Relaxed crystal structures

LiI (Fm-3m), relaxed in HSE06:
{"group": "Fm-3m", "cell": {"a": 6.003}, "sites": [["Li", "4a", 0, 0, 0], ["I", "4b", 0.5, 0.5, 0.5]]}

LiI (P63mc), relaxed in HSE06:
{"group": "P6_3mc", "cell": {"a": 4.548, "c": 7.367}, "sites": [["Li", "2b", "1/3", "2/3", 0.377], ["I", "2b", "1/3", "2/3", -0.0005]]}

LiI (R-3), relaxed in HSE06:
{"group": "R-3", "cell": {"a": 12.218, "c": 12.331}, "sites": [["Li", "18f", -0.0265, 0.2069, 0.0917], ["I", "18f", 0.2095, 0.2372, 0.1334]]}

LiI (Im-3), relaxed in HSE06:
{"group": "Im-3", "cell": {"a": 12.899}, "sites": [["Li", "12e", 0.1342, 0, 0.5], ["I", "12e", 0.3402, 0, 0.5]]}

LiI (P3m1), relaxed in HSE06:
{"group": "P3m1", "cell": {"a": 8.51, "c": 4.155}, "sites": [["Li", "1a", 0, 0, 0], ["Li", "3d", 0.4837, 0.5163, 0.4634], ["I", "1b", "1/3", "2/3", 0.9797], ["I", "3d", 0.8451, 0.1549, 0.4908]]}

LiI (F-43m), relaxed in HSE06:
{"group": "F-43m", "cell": {"a": 12.04}, "sites": [["Li", "16e", 0.1116, 0.1116, 0.1116], ["I", "16e", 0.8792, 0.8792, 0.8792], ["I", "4c", 0.25, 0.25, 0.25], ["Li", "4d", 0.75, 0.75, 0.75]]}
